Relaxed structures from a DFT study of Ti at the Σ9 (114)[1-10] symmetric tilt grain boundary in fcc Cu

They can include metastable forms and reference structures, such as a clean host or a free molecule. Learned potentials proposed many of the starting structures, and made any amorphous part.

A periodic cell (Cu215Ti), relaxed in r2SCAN with the first 32 atoms held:
216
Lattice="10.1135 0 0 5.0567 10.727 0 0 0 22.9923" pbc="T T T"
Cu 5.689 7.987 0.037
Cu 8.217 7.987 0.037
Cu 10.745 7.987 0.037
Cu 13.273 7.987 0.037
Cu 3.16 4.641 0.603
Cu 5.689 4.641 0.603
Cu 8.217 4.641 0.603
Cu 10.745 4.641 0.603
Cu 0.632 0.581 1.017
Cu 3.16 0.581 1.017
Cu 5.689 0.581 1.017
Cu 8.217 0.581 1.017
Cu 4.425 6.601 1.585
Cu 6.953 6.601 1.585
Cu 9.481 6.601 1.585
Cu 12.009 6.601 1.585
Cu 0.632 1.237 21.408
Cu 3.16 1.237 21.408
Cu 5.689 1.237 21.408
Cu 8.217 1.237 21.408
Cu 4.425 5.945 21.976
Cu 6.953 5.945 21.976
Cu 9.481 5.945 21.976
Cu 12.009 5.945 21.976
Cu 6.953 10.004 22.389
Cu 9.481 10.004 22.389
Cu 12.009 10.004 22.389
Cu 14.538 10.004 22.389
Cu 1.896 2.623 22.955
Cu 4.425 2.623 22.955
Cu 6.953 2.623 22.955
Cu 9.481 2.623 22.955
Cu 4.423 9.211 2.012
Cu 6.953 9.211 2.011
Cu 9.483 9.21 2.013
Cu 12.01 9.21 2.013
Cu 3.163 2.745 2.143
Cu 5.691 2.746 2.145
Cu 8.219 2.745 2.144
Cu 10.747 2.745 2.142
Cu 3.163 5.033 3.023
Cu 5.694 5.031 3.021
Cu 8.212 5.031 3.02
Cu 10.744 5.032 3.023
Cu 1.897 0.837 3.158
Cu 4.428 0.835 3.16
Cu 6.954 0.835 3.16
Cu 9.481 0.836 3.16
Cu 5.689 7.466 3.571
Cu 8.216 7.466 3.571
Cu 10.746 7.464 3.577
Cu 13.272 7.465 3.577
Cu 1.897 3.265 4.215
Cu 4.429 3.259 4.222
Cu 6.955 3.261 4.228
Cu 9.48 3.259 4.222
Cu 5.692 9.76 4.298
Cu 8.219 9.76 4.297
Cu 10.749 9.759 4.304
Cu 13.276 9.759 4.304
Cu 4.435 5.728 5.029
Cu 6.956 5.728 5.041
Cu 9.477 5.727 5.029
Cu 12.012 5.728 5.036
Cu 3.161 1.413 5.242
Cu 10.751 1.413 5.243
Cu 5.693 1.409 5.252
Cu 8.22 1.409 5.252
Cu 4.434 8.042 5.736
Cu 6.957 8.037 5.735
Cu 9.481 8.042 5.735
Cu 12.014 8.042 5.744
Cu 3.166 3.947 6.241
Cu 10.749 3.946 6.241
Cu 5.69 3.956 6.255
Cu 8.225 3.957 6.255
Cu 6.958 10.347 6.439
Cu 9.479 10.361 6.437
Cu 12.014 10.358 6.447
Cu 14.549 10.36 6.437
Cu 3.174 6.317 7.17
Cu 5.698 6.323 7.186
Cu 8.218 6.324 7.185
Cu 10.742 6.316 7.169
Cu 1.902 2.082 7.269
Cu 4.427 2.102 7.276
Cu 6.959 2.107 7.277
Cu 9.489 2.102 7.276
Cu 5.703 8.616 7.905
Cu 8.218 8.616 7.904
Cu 10.74 8.627 7.896
Cu 13.293 8.629 7.897
Cu 6.96 4.525 8.348
Cu 12.016 4.481 8.33
Cu 4.421 4.529 8.353
Cu 9.497 4.529 8.354
Cu 0.636 0.312 8.462
Cu 3.168 0.312 8.462
Cu 5.692 0.328 8.461
Cu 8.223 0.329 8.462
Cu 3.165 2.588 9.361
Cu 5.692 2.607 9.359
Cu 8.223 2.607 9.359
Cu 10.751 2.588 9.36
Cu 4.474 6.872 9.489
Cu 6.96 6.871 9.499
Cu 9.445 6.874 9.489
Ti 12.016 6.869 9.501
Cu 6.96 9.471 9.902
Cu 9.496 9.466 9.902
Cu 12.016 9.51 9.91
Cu 14.538 9.468 9.903
Cu 3.174 4.728 10.514
Cu 10.752 4.726 10.514
Cu 5.702 4.76 10.499
Cu 8.222 4.759 10.5
Cu 0.636 0.69 10.886
Cu 3.169 0.69 10.886
Cu 5.69 0.708 10.893
Cu 8.227 0.708 10.894
Cu 6.959 2.716 11.548
Cu 5.698 8.128 11.482
Cu 8.223 8.127 11.482
Cu 10.754 8.153 11.51
Cu 13.28 8.152 11.509
Cu 1.902 2.693 11.556
Cu 4.431 2.702 11.559
Cu 9.487 2.701 11.558
Cu 4.421 6.105 12.083
Cu 6.961 6.101 12.098
Cu 9.503 6.104 12.083
Cu 12.019 6.092 12.119
Cu 6.958 10.155 12.532
Cu 9.482 10.168 12.543
Cu 12.014 10.171 12.54
Cu 14.547 10.168 12.543
Cu 3.164 4.122 13.085
Cu 5.691 4.133 13.072
Cu 8.226 4.133 13.072
Cu 10.754 4.12 13.085
Cu 3.164 1.519 13.534
Cu 5.695 1.52 13.532
Cu 8.22 1.52 13.531
Cu 10.752 1.519 13.532
Cu 4.441 7.987 13.664
Cu 6.96 7.983 13.656
Cu 9.478 7.986 13.663
Cu 12.017 7.985 13.666
Cu 4.43 5.694 14.517
Cu 6.959 5.693 14.519
Cu 9.489 5.694 14.517
Cu 12.015 5.69 14.541
Cu 5.698 9.896 14.674
Cu 8.219 9.895 14.674
Cu 10.75 9.893 14.671
Cu 13.279 9.893 14.671
Cu 1.902 3.266 15.084
Cu 4.433 3.264 15.078
Cu 6.958 3.263 15.071
Cu 9.485 3.263 15.077
Cu 5.697 7.462 15.733
Cu 8.22 7.462 15.733
Cu 10.748 7.462 15.731
Cu 13.282 7.462 15.731
Cu 1.9 0.972 15.815
Cu 4.428 0.969 15.812
Cu 6.957 0.969 15.815
Cu 9.485 0.969 15.812
Cu 3.17 4.993 16.547
Cu 5.694 4.995 16.54
Cu 8.221 4.994 16.539
Cu 10.745 4.992 16.547
Cu 4.428 9.318 16.753
Cu 6.956 9.318 16.756
Cu 9.484 9.319 16.754
Cu 12.012 9.317 16.754
Cu 5.692 2.686 17.249
Cu 8.22 2.685 17.248
Cu 3.164 2.683 17.25
Cu 10.747 2.683 17.25
Cu 4.428 6.77 17.751
Cu 6.956 6.768 17.755
Cu 9.483 6.769 17.751
Cu 12.012 6.768 17.75
Cu 0.634 0.372 17.955
Cu 3.16 0.372 17.955
Cu 5.689 0.372 17.952
Cu 8.218 0.372 17.952
Cu 4.428 4.398 18.691
Cu 6.955 4.398 18.687
Cu 9.482 4.398 18.691
Cu 12.012 4.397 18.688
Cu 5.688 8.623 18.774
Cu 8.217 8.623 18.774
Cu 10.745 8.622 18.773
Cu 13.273 8.622 18.772
Cu 1.896 2.105 19.421
Cu 4.425 2.104 19.417
Cu 6.953 2.105 19.417
Cu 9.481 2.103 19.418
Cu 3.16 6.197 19.837
Cu 5.688 6.197 19.838
Cu 8.218 6.196 19.839
Cu 10.746 6.197 19.837
Cu 6.951 10.397 19.968
Cu 9.481 10.398 19.968
Cu 12.008 10.398 19.966
Cu 14.536 10.397 19.967
Cu 4.422 8.109 20.849
Cu 6.952 8.11 20.849
Cu 9.48 8.109 20.849
Cu 12.008 8.111 20.849
Cu 3.162 3.848 20.981
Cu 5.691 3.847 20.98
Cu 8.218 3.846 20.981
Cu 10.746 3.848 20.981

A periodic cell (Cu215Ti), relaxed in r2SCAN with the first 32 atoms held:
216
Lattice="10.1135 0 0 5.0567 10.727 0 0 0 22.9923" pbc="T T T"
Cu 5.689 7.987 0.037
Cu 8.217 7.987 0.037
Cu 10.745 7.987 0.037
Cu 13.273 7.987 0.037
Cu 3.16 4.641 0.603
Cu 5.689 4.641 0.603
Cu 8.217 4.641 0.603
Cu 10.745 4.641 0.603
Cu 0.632 0.581 1.017
Cu 3.16 0.581 1.017
Cu 5.689 0.581 1.017
Cu 8.217 0.581 1.017
Cu 4.425 6.601 1.585
Cu 6.953 6.601 1.585
Cu 9.481 6.601 1.585
Cu 12.009 6.601 1.585
Cu 0.632 1.237 21.408
Cu 3.16 1.237 21.408
Cu 5.689 1.237 21.408
Cu 8.217 1.237 21.408
Cu 4.425 5.945 21.976
Cu 6.953 5.945 21.976
Cu 9.481 5.945 21.976
Cu 12.009 5.945 21.976
Cu 6.953 10.004 22.389
Cu 9.481 10.004 22.389
Cu 12.009 10.004 22.389
Cu 14.538 10.004 22.389
Cu 1.896 2.623 22.955
Cu 4.425 2.623 22.955
Cu 6.953 2.623 22.955
Cu 9.481 2.623 22.955
Cu 4.425 9.213 2.01
Cu 6.952 9.213 2.01
Cu 9.483 9.213 2.016
Cu 12.008 9.213 2.016
Cu 3.166 2.747 2.144
Cu 5.691 2.747 2.145
Cu 8.216 2.748 2.144
Cu 10.748 2.746 2.141
Cu 3.166 5.034 3.025
Cu 5.691 5.035 3.028
Cu 8.216 5.035 3.026
Cu 10.747 5.038 3.016
Cu 1.897 0.838 3.158
Cu 4.427 0.838 3.162
Cu 6.953 0.838 3.162
Cu 9.482 0.838 3.158
Cu 5.689 7.467 3.579
Cu 8.209 7.469 3.562
Cu 10.745 7.47 3.569
Cu 13.283 7.469 3.561
Cu 1.896 3.268 4.213
Cu 4.429 3.265 4.228
Cu 6.953 3.265 4.228
Cu 9.486 3.267 4.213
Cu 5.691 9.761 4.301
Cu 8.216 9.765 4.301
Cu 10.747 9.763 4.312
Cu 13.28 9.764 4.301
Cu 4.426 5.739 5.047
Cu 6.96 5.74 5.047
Cu 9.486 5.723 5.032
Cu 12.015 5.724 5.032
Cu 3.156 1.422 5.242
Cu 8.228 1.421 5.241
Cu 10.749 1.407 5.246
Cu 5.692 1.415 5.253
Cu 9.469 8.037 5.723
Cu 12.028 8.039 5.723
Cu 4.434 8.051 5.748
Cu 6.951 8.052 5.747
Cu 10.751 3.913 6.236
Cu 3.162 3.956 6.249
Cu 8.225 3.956 6.249
Cu 5.694 3.966 6.252
Cu 9.475 10.367 6.446
Cu 12.023 10.368 6.446
Cu 6.952 10.363 6.453
Cu 14.546 10.363 6.453
Cu 3.15 6.338 7.196
Cu 5.695 6.335 7.192
Cu 8.24 6.338 7.196
Cu 10.753 6.255 7.152
Cu 1.906 2.09 7.282
Cu 4.431 2.109 7.276
Cu 6.957 2.109 7.277
Cu 9.483 2.091 7.282
Cu 5.695 8.623 7.929
Cu 8.181 8.628 7.933
Cu 13.322 8.627 7.934
Ti 10.751 8.59 7.951
Cu 4.427 4.535 8.338
Cu 6.963 4.534 8.338
Cu 9.488 4.508 8.343
Cu 12.018 4.509 8.344
Cu 0.637 0.318 8.482
Cu 3.174 0.323 8.482
Cu 8.216 0.323 8.483
Cu 5.694 0.36 8.498
Cu 3.17 2.611 9.359
Cu 5.693 2.644 9.367
Cu 8.219 2.612 9.359
Cu 10.751 2.602 9.357
Cu 9.47 6.844 9.507
Cu 12.036 6.845 9.508
Cu 4.438 6.874 9.492
Cu 6.953 6.873 9.492
Cu 6.954 9.488 9.936
Cu 14.553 9.487 9.938
Cu 9.466 9.507 9.965
Cu 12.04 9.508 9.966
Cu 3.178 4.766 10.496
Cu 5.696 4.801 10.485
Cu 8.216 4.767 10.496
Cu 10.754 4.772 10.486
Cu 0.637 0.722 10.911
Cu 3.155 0.734 10.918
Cu 5.695 0.731 10.914
Cu 8.234 0.736 10.918
Cu 1.899 2.748 11.539
Cu 4.433 2.739 11.549
Cu 6.955 2.74 11.548
Cu 9.49 2.75 11.538
Cu 5.697 8.085 11.477
Cu 8.221 8.081 11.471
Cu 10.753 8.079 11.452
Cu 13.285 8.08 11.472
Cu 4.428 6.071 12.117
Cu 6.964 6.071 12.117
Cu 9.49 6.065 12.116
Cu 12.017 6.066 12.117
Cu 6.961 10.13 12.518
Cu 9.484 10.143 12.532
Cu 12.015 10.143 12.532
Cu 14.538 10.13 12.518
Cu 3.166 4.113 13.101
Cu 5.694 4.12 13.096
Cu 8.223 4.113 13.101
Cu 10.751 4.116 13.101
Cu 3.163 1.512 13.521
Cu 5.694 1.507 13.523
Cu 8.224 1.511 13.521
Cu 10.751 1.508 13.513
Cu 9.493 7.973 13.646
Cu 12.013 7.973 13.646
Cu 4.432 7.971 13.654
Cu 6.962 7.97 13.654
Cu 4.431 5.685 14.538
Cu 6.959 5.684 14.538
Cu 9.488 5.688 14.537
Cu 12.016 5.688 14.537
Cu 5.694 9.887 14.657
Cu 8.222 9.884 14.667
Cu 10.75 9.883 14.668
Cu 13.279 9.884 14.667
Cu 1.901 3.254 15.088
Cu 4.433 3.252 15.087
Cu 6.957 3.253 15.087
Cu 9.488 3.254 15.087
Cu 5.695 7.46 15.73
Cu 8.224 7.463 15.729
Cu 10.751 7.461 15.729
Cu 13.278 7.463 15.728
Cu 1.899 0.96 15.808
Cu 4.428 0.959 15.81
Cu 6.957 0.959 15.809
Cu 9.485 0.96 15.807
Cu 3.165 4.987 16.55
Cu 8.223 4.987 16.549
Cu 5.694 4.987 16.553
Cu 10.751 4.989 16.552
Cu 4.429 9.316 16.75
Cu 6.954 9.316 16.751
Cu 9.484 9.314 16.753
Cu 12.012 9.315 16.752
Cu 3.164 2.677 17.253
Cu 5.692 2.676 17.253
Cu 8.22 2.677 17.252
Cu 10.749 2.677 17.251
Cu 4.426 6.768 17.749
Cu 6.957 6.768 17.75
Cu 9.484 6.768 17.751
Cu 12.014 6.768 17.751
Cu 0.632 0.367 17.953
Cu 3.16 0.367 17.953
Cu 5.689 0.367 17.953
Cu 8.217 0.367 17.953
Cu 4.427 4.394 18.693
Cu 6.956 4.394 18.694
Cu 9.484 4.394 18.693
Cu 12.012 4.394 18.692
Cu 5.688 8.62 18.772
Cu 8.216 8.622 18.773
Cu 10.745 8.621 18.772
Cu 13.274 8.622 18.772
Cu 1.896 2.102 19.419
Cu 4.425 2.102 19.42
Cu 6.953 2.101 19.419
Cu 9.481 2.101 19.419
Cu 3.161 6.195 19.838
Cu 5.69 6.197 19.834
Cu 8.219 6.195 19.838
Cu 10.746 6.197 19.837
Cu 6.951 10.396 19.968
Cu 9.48 10.396 19.968
Cu 12.009 10.396 19.968
Cu 14.537 10.396 19.968
Cu 4.424 8.108 20.849
Cu 6.952 8.108 20.848
Cu 9.481 8.109 20.848
Cu 12.009 8.109 20.849
Cu 3.162 3.847 20.984
Cu 5.69 3.847 20.982
Cu 8.218 3.847 20.983
Cu 10.747 3.847 20.981

A periodic cell (Cu215Ti), relaxed in r2SCAN with the first 32 atoms held:
216
Lattice="10.1135 0 0 5.0567 10.727 0 0 0 22.9923" pbc="T T T"
Cu 5.689 7.987 0.037
Cu 8.217 7.987 0.037
Cu 10.745 7.987 0.037
Cu 13.273 7.987 0.037
Cu 3.16 4.641 0.603
Cu 5.689 4.641 0.603
Cu 8.217 4.641 0.603
Cu 10.745 4.641 0.603
Cu 0.632 0.581 1.017
Cu 3.16 0.581 1.017
Cu 5.689 0.581 1.017
Cu 8.217 0.581 1.017
Cu 4.425 6.601 1.585
Cu 6.953 6.601 1.585
Cu 9.481 6.601 1.585
Cu 12.009 6.601 1.585
Cu 0.632 1.237 21.408
Cu 3.16 1.237 21.408
Cu 5.689 1.237 21.408
Cu 8.217 1.237 21.408
Cu 4.425 5.945 21.976
Cu 6.953 5.945 21.976
Cu 9.481 5.945 21.976
Cu 12.009 5.945 21.976
Cu 6.953 10.004 22.389
Cu 9.481 10.004 22.389
Cu 12.009 10.004 22.389
Cu 14.538 10.004 22.389
Cu 1.896 2.623 22.955
Cu 4.425 2.623 22.955
Cu 6.953 2.623 22.955
Cu 9.481 2.623 22.955
Cu 4.425 9.21 2.012
Cu 6.954 9.21 2.012
Cu 9.482 9.211 2.012
Cu 12.011 9.21 2.012
Cu 3.161 2.746 2.143
Cu 5.691 2.744 2.136
Cu 8.221 2.746 2.143
Cu 10.747 2.746 2.143
Cu 3.16 5.035 3.025
Cu 5.69 5.034 3.023
Cu 8.22 5.035 3.025
Cu 10.746 5.035 3.026
Cu 1.898 0.833 3.157
Cu 4.427 0.837 3.158
Cu 6.954 0.836 3.158
Cu 9.483 0.833 3.156
Cu 5.689 7.467 3.574
Cu 8.219 7.468 3.574
Cu 10.746 7.466 3.576
Cu 13.272 7.468 3.573
Cu 1.899 3.261 4.217
Cu 4.431 3.257 4.209
Cu 6.95 3.257 4.209
Cu 9.482 3.261 4.217
Cu 5.692 9.76 4.3
Cu 8.223 9.761 4.303
Cu 10.749 9.761 4.301
Cu 13.275 9.761 4.303
Cu 4.428 5.736 5.036
Cu 6.957 5.736 5.036
Cu 9.486 5.734 5.047
Cu 12.011 5.734 5.046
Cu 3.167 1.409 5.244
Cu 5.693 1.41 5.25
Cu 8.218 1.409 5.245
Cu 10.749 1.412 5.239
Cu 4.429 8.047 5.74
Cu 6.957 8.047 5.739
Cu 9.488 8.044 5.745
Cu 12.012 8.045 5.746
Cu 3.176 3.947 6.222
Cu 8.211 3.946 6.222
Cu 10.75 3.95 6.237
Cu 5.693 3.951 6.237
Cu 6.958 10.36 6.439
Cu 9.489 10.358 6.449
Cu 12.013 10.358 6.449
Cu 14.543 10.36 6.439
Cu 3.174 6.329 7.179
Cu 5.695 6.322 7.175
Cu 8.216 6.329 7.179
Cu 10.751 6.328 7.207
Cu 1.905 2.096 7.264
Cu 4.429 2.106 7.278
Cu 6.961 2.106 7.278
Cu 9.486 2.095 7.263
Cu 5.697 8.607 7.907
Cu 8.219 8.633 7.9
Cu 10.754 8.63 7.912
Cu 13.288 8.633 7.9
Cu 4.437 4.524 8.327
Cu 6.954 4.524 8.326
Cu 9.471 4.513 8.306
Cu 12.034 4.514 8.307
Cu 0.638 0.301 8.448
Cu 3.169 0.332 8.467
Cu 5.695 0.332 8.469
Cu 8.222 0.332 8.468
Cu 10.752 2.581 9.34
Cu 3.153 2.623 9.366
Cu 5.695 2.611 9.356
Cu 8.236 2.623 9.366
Cu 4.446 6.884 9.479
Cu 6.948 6.884 9.479
Cu 9.458 6.901 9.457
Cu 12.048 6.901 9.459
Cu 6.965 9.479 9.899
Cu 9.494 9.482 9.91
Cu 12.012 9.483 9.91
Cu 14.541 9.479 9.899
Cu 3.203 4.798 10.479
Cu 5.696 4.765 10.482
Cu 8.189 4.798 10.477
Ti 10.752 4.81 10.515
Cu 0.638 0.693 10.877
Cu 3.175 0.704 10.889
Cu 5.694 0.714 10.891
Cu 8.214 0.703 10.889
Cu 10.753 8.05 11.445
Cu 4.43 2.723 11.542
Cu 6.959 2.722 11.542
Cu 5.695 8.133 11.475
Cu 8.22 8.117 11.469
Cu 13.286 8.115 11.469
Cu 1.898 2.691 11.566
Cu 9.493 2.689 11.566
Cu 4.457 6.097 12.1
Cu 6.936 6.098 12.099
Cu 9.423 6.104 12.164
Cu 12.081 6.102 12.165
Cu 9.491 10.142 12.514
Cu 12.008 10.14 12.514
Cu 6.96 10.158 12.524
Cu 14.539 10.156 12.524
Cu 3.163 4.118 13.08
Cu 5.695 4.124 13.08
Cu 8.227 4.118 13.079
Cu 10.751 4.125 13.113
Cu 3.174 1.508 13.529
Cu 5.694 1.523 13.518
Cu 8.213 1.506 13.528
Cu 10.75 1.512 13.54
Cu 4.426 7.984 13.651
Cu 6.967 7.985 13.651
Cu 9.497 8.001 13.668
Cu 12.009 8 13.668
Cu 4.427 5.693 14.523
Cu 6.963 5.692 14.522
Cu 9.489 5.693 14.555
Cu 12.013 5.693 14.556
Cu 5.693 9.89 14.663
Cu 8.223 9.899 14.666
Cu 10.75 9.914 14.665
Cu 13.278 9.897 14.666
Cu 1.908 3.257 15.094
Cu 4.43 3.264 15.075
Cu 6.961 3.264 15.074
Cu 9.481 3.257 15.094
Cu 5.695 7.466 15.725
Cu 8.222 7.466 15.729
Cu 10.75 7.474 15.743
Cu 13.28 7.466 15.73
Cu 1.899 0.964 15.815
Cu 4.428 0.974 15.815
Cu 6.956 0.973 15.816
Cu 9.485 0.964 15.815
Cu 5.694 4.997 16.54
Cu 3.171 4.99 16.55
Cu 8.217 4.99 16.55
Cu 10.75 4.985 16.558
Cu 4.427 9.317 16.75
Cu 6.956 9.318 16.75
Cu 9.483 9.327 16.751
Cu 12.013 9.326 16.752
Cu 5.691 2.689 17.248
Cu 3.166 2.682 17.256
Cu 8.217 2.682 17.257
Cu 10.748 2.677 17.257
Cu 4.428 6.771 17.749
Cu 6.955 6.772 17.75
Cu 9.482 6.768 17.753
Cu 12.014 6.768 17.752
Cu 0.632 0.365 17.955
Cu 3.159 0.373 17.957
Cu 5.69 0.376 17.956
Cu 8.219 0.373 17.956
Cu 4.428 4.399 18.69
Cu 6.954 4.399 18.691
Cu 9.482 4.396 18.696
Cu 12.014 4.396 18.696
Cu 5.689 8.623 18.773
Cu 8.218 8.624 18.771
Cu 10.745 8.624 18.769
Cu 13.273 8.624 18.771
Cu 1.896 2.103 19.421
Cu 4.426 2.106 19.422
Cu 6.951 2.106 19.421
Cu 9.482 2.102 19.421
Cu 3.161 6.198 19.838
Cu 5.689 6.198 19.836
Cu 8.217 6.198 19.838
Cu 10.746 6.196 19.837
Cu 6.952 10.396 19.969
Cu 9.479 10.398 19.968
Cu 12.008 10.397 19.968
Cu 14.536 10.396 19.969
Cu 4.423 8.109 20.849
Cu 6.952 8.109 20.849
Cu 9.48 8.11 20.848
Cu 12.007 8.109 20.847
Cu 3.162 3.848 20.981
Cu 5.69 3.849 20.984
Cu 8.218 3.848 20.981
Cu 10.746 3.848 20.985

A periodic cell (Cu215Ti), relaxed in r2SCAN with the first 32 atoms held:
216
Lattice="10.1135 0 0 5.0567 10.727 0 0 0 22.9923" pbc="T T T"
Cu 5.689 7.987 0.037
Cu 8.217 7.987 0.037
Cu 10.745 7.987 0.037
Cu 13.273 7.987 0.037
Cu 3.16 4.641 0.603
Cu 5.689 4.641 0.603
Cu 8.217 4.641 0.603
Cu 10.745 4.641 0.603
Cu 0.632 0.581 1.017
Cu 3.16 0.581 1.017
Cu 5.689 0.581 1.017
Cu 8.217 0.581 1.017
Cu 4.425 6.601 1.585
Cu 6.953 6.601 1.585
Cu 9.481 6.601 1.585
Cu 12.009 6.601 1.585
Cu 0.632 1.237 21.408
Cu 3.16 1.237 21.408
Cu 5.689 1.237 21.408
Cu 8.217 1.237 21.408
Cu 4.425 5.945 21.976
Cu 6.953 5.945 21.976
Cu 9.481 5.945 21.976
Cu 12.009 5.945 21.976
Cu 6.953 10.004 22.389
Cu 9.481 10.004 22.389
Cu 12.009 10.004 22.389
Cu 14.538 10.004 22.389
Cu 1.896 2.623 22.955
Cu 4.425 2.623 22.955
Cu 6.953 2.623 22.955
Cu 9.481 2.623 22.955
Cu 4.425 9.212 2.012
Cu 6.954 9.214 2.011
Cu 9.484 9.212 2.013
Cu 12.011 9.211 2.011
Cu 3.165 2.748 2.14
Cu 5.697 2.744 2.136
Cu 8.213 2.744 2.136
Cu 10.745 2.748 2.14
Cu 3.158 5.034 3.028
Cu 5.688 5.035 3.021
Cu 8.219 5.035 3.021
Cu 10.749 5.034 3.029
Cu 1.897 0.846 3.154
Cu 4.428 0.834 3.159
Cu 6.955 0.836 3.161
Cu 9.481 0.835 3.159
Cu 5.69 7.472 3.571
Cu 8.217 7.471 3.571
Cu 10.747 7.469 3.575
Cu 13.273 7.469 3.575
Cu 1.898 3.254 4.215
Cu 4.439 3.253 4.199
Cu 6.955 3.26 4.218
Cu 9.471 3.252 4.199
Cu 5.697 9.768 4.297
Cu 8.215 9.768 4.296
Cu 10.749 9.764 4.306
Cu 13.276 9.764 4.306
Cu 4.436 5.74 5.032
Cu 6.957 5.73 5.031
Cu 9.477 5.74 5.033
Cu 12.013 5.738 5.053
Cu 3.167 1.407 5.247
Cu 10.747 1.407 5.247
Cu 5.692 1.413 5.252
Cu 8.22 1.413 5.252
Cu 6.957 8.035 5.739
Cu 4.441 8.061 5.729
Cu 9.474 8.062 5.729
Cu 12.015 8.056 5.743
Cu 3.186 3.95 6.212
Cu 10.73 3.948 6.211
Cu 5.699 3.953 6.24
Cu 8.217 3.954 6.239
Cu 6.957 10.345 6.442
Cu 9.486 10.36 6.453
Cu 12.014 10.365 6.455
Cu 14.541 10.36 6.453
Cu 5.705 6.326 7.183
Cu 8.212 6.326 7.183
Cu 3.194 6.356 7.169
Cu 10.722 6.355 7.17
Cu 1.903 2.088 7.277
Cu 4.428 2.105 7.279
Cu 6.959 2.104 7.279
Cu 9.488 2.103 7.279
Cu 5.694 8.614 7.913
Cu 8.226 8.613 7.914
Cu 10.755 8.63 7.917
Cu 13.278 8.63 7.919
Cu 4.46 4.522 8.345
Cu 6.959 4.522 8.343
Cu 9.457 4.522 8.343
Ti 12.015 4.522 8.359
Cu 0.642 0.311 8.47
Cu 3.162 0.312 8.47
Cu 5.692 0.327 8.474
Cu 8.224 0.326 8.474
Cu 3.207 2.572 9.382
Cu 5.708 2.606 9.369
Cu 8.208 2.605 9.37
Cu 10.711 2.571 9.381
Cu 4.42 6.863 9.495
Cu 6.96 6.867 9.491
Cu 9.501 6.861 9.495
Cu 12.017 6.911 9.513
Cu 6.959 9.462 9.904
Cu 9.488 9.476 9.91
Cu 12.016 9.492 9.922
Cu 14.545 9.476 9.91
Cu 3.197 4.748 10.541
Cu 10.723 4.747 10.54
Cu 5.703 4.763 10.501
Cu 8.218 4.763 10.501
Cu 0.643 0.682 10.911
Cu 3.161 0.682 10.91
Cu 5.688 0.705 10.901
Cu 8.229 0.705 10.901
Cu 1.902 2.715 11.545
Cu 5.695 8.11 11.473
Cu 8.225 8.11 11.473
Cu 10.748 8.122 11.486
Cu 13.284 8.121 11.485
Cu 4.434 2.707 11.567
Cu 6.958 2.71 11.563
Cu 9.484 2.706 11.565
Cu 4.444 6.098 12.12
Cu 6.96 6.09 12.101
Cu 9.476 6.098 12.12
Cu 12.017 6.094 12.097
Cu 6.957 10.137 12.54
Cu 14.541 10.149 12.542
Cu 9.487 10.15 12.543
Cu 12.014 10.151 12.532
Cu 3.164 4.121 13.097
Cu 5.692 4.126 13.086
Cu 8.225 4.125 13.085
Cu 10.752 4.12 13.096
Cu 3.162 1.511 13.53
Cu 5.694 1.51 13.534
Cu 8.22 1.509 13.533
Cu 10.753 1.51 13.529
Cu 4.432 7.984 13.66
Cu 6.96 7.975 13.655
Cu 9.487 7.984 13.66
Cu 12.016 7.978 13.656
Cu 4.428 5.691 14.532
Cu 6.959 5.689 14.529
Cu 9.489 5.69 14.532
Cu 12.015 5.691 14.527
Cu 5.694 9.888 14.675
Cu 8.221 9.888 14.676
Cu 10.752 9.89 14.674
Cu 13.277 9.89 14.674
Cu 1.901 3.258 15.085
Cu 4.432 3.257 15.085
Cu 6.959 3.259 15.077
Cu 9.485 3.256 15.084
Cu 5.694 7.462 15.731
Cu 8.223 7.462 15.731
Cu 10.75 7.463 15.733
Cu 13.279 7.463 15.733
Cu 1.899 0.963 15.815
Cu 4.427 0.965 15.814
Cu 6.956 0.967 15.818
Cu 9.485 0.964 15.814
Cu 3.164 4.991 16.546
Cu 5.692 4.99 16.544
Cu 8.223 4.99 16.545
Cu 10.75 4.991 16.546
Cu 4.427 9.316 16.757
Cu 6.955 9.314 16.757
Cu 9.484 9.316 16.758
Cu 12.012 9.317 16.756
Cu 3.163 2.681 17.252
Cu 5.692 2.681 17.253
Cu 8.219 2.681 17.253
Cu 10.748 2.681 17.252
Cu 6.956 6.767 17.75
Cu 4.427 6.767 17.753
Cu 9.483 6.767 17.754
Cu 12.011 6.769 17.752
Cu 0.632 0.369 17.955
Cu 3.16 0.37 17.955
Cu 5.688 0.37 17.956
Cu 8.217 0.369 17.956
Cu 4.425 4.396 18.691
Cu 6.955 4.396 18.689
Cu 9.484 4.396 18.692
Cu 12.011 4.397 18.691
Cu 5.688 8.62 18.775
Cu 8.216 8.621 18.775
Cu 10.745 8.622 18.775
Cu 13.273 8.621 18.775
Cu 1.896 2.104 19.42
Cu 4.425 2.102 19.418
Cu 6.953 2.104 19.422
Cu 9.481 2.102 19.418
Cu 3.16 6.197 19.837
Cu 5.69 6.196 19.837
Cu 8.216 6.195 19.838
Cu 10.746 6.196 19.838
Cu 6.951 10.397 19.969
Cu 9.479 10.396 19.969
Cu 12.008 10.396 19.968
Cu 14.537 10.396 19.968
Cu 6.952 8.109 20.849
Cu 4.423 8.108 20.85
Cu 9.48 8.108 20.85
Cu 12.008 8.109 20.85
Cu 3.162 3.847 20.982
Cu 5.69 3.848 20.981
Cu 8.219 3.848 20.981
Cu 10.747 3.847 20.982
